Relaxed point defects in Zr3O (R32)

Each is one defect in a periodic cell, named by the atoms that it adds and removes. Nearby atoms may have rearranged, and its site needn't be the most stable one. Unless it was free, the lattice is the bulk crystal's, which may come from another functional.

One interstitial Co atom (CoO16Zr48), relaxed in LDA with the lattice free:
65
Lattice="-5.5777 -9.6609 0 -5.5952 9.671 -0.0016 0.022 -25.775 -10.1742" pbc="T T T"
Zr -3.689 -29.018 -10.163
Zr -6.378 -27.472 -10.136
Zr -1.209 -23.88 -10.087
O -8.254 -27.458 -8.877
O -5.557 -22.538 -8.886
O -8.359 -17.716 -8.908
O -5.58 -12.847 -8.881
Zr -4.585 -17.746 -7.695
Zr -7.422 -16.09 -7.665
Zr -4.6 -14.508 -7.697
Zr -4.551 -24.106 -7.641
Zr -7.39 -22.603 -7.63
Zr -4.681 -20.941 -7.623
Zr -7.405 -19.295 -7.595
Zr -1.781 -19.283 -7.558
Zr -10.139 -17.76 -7.583
Zr -1.803 -16.132 -7.604
Zr -4.662 -11.285 -7.604
Zr -7.397 -12.841 -7.543
O -5.528 -19.317 -6.382
O -8.328 -14.495 -6.364
O -2.751 -14.505 -6.387
O -5.535 -9.661 -6.325
Zr -6.491 -20.902 -5.104
Zr -6.405 -17.699 -5.138
Zr -9.29 -16.066 -5.086
Zr -3.704 -16.064 -5.137
Zr -6.496 -14.536 -5.108
Zr -9.219 -12.886 -5.079
Zr -3.632 -12.893 -5.097
Zr -9.297 -9.711 -5.092
Zr -3.703 -9.708 -5.075
Zr -6.5 -4.867 -5.092
Zr -6.488 -11.211 -5.045
Zr -6.422 -8.054 -5.046
O -5.54 -16.099 -3.858
O -8.327 -11.26 -3.801
O -2.752 -11.274 -3.819
O -5.548 -6.449 -3.796
Zr -4.674 -14.475 -2.6
Zr -7.37 -12.875 -2.588
Zr -1.785 -9.64 -2.64
Zr -10.172 -7.998 -2.625
Zr -1.804 -6.495 -2.579
Zr -7.431 -6.441 -2.579
Zr -4.665 -4.855 -2.553
Zr -4.58 -1.677 -2.56
Zr -4.586 -11.287 -2.519
Zr -7.439 -9.658 -2.488
Zr -4.627 -8.052 -2.486
Zr -7.386 -3.148 -2.542
O -11.121 -3.24 -1.277
O -5.525 -3.234 -1.298
O -8.294 1.601 -1.304
O -2.86 1.631 -1.306
Zr -8.861 -0.14 -0.096
Zr -6.425 -4.783 -0.005
Zr -9.265 -3.26 -0.004
Zr -3.731 -0.014 -0.005
Co -11.011 0.227 -0.005
Zr -6.469 1.683 -0.004
Zr -9.349 3.106 -0.005
Zr -3.81 3.248 -0.048
Zr -6.493 4.804 -0.02
Zr -6.607 7.854 -0.005
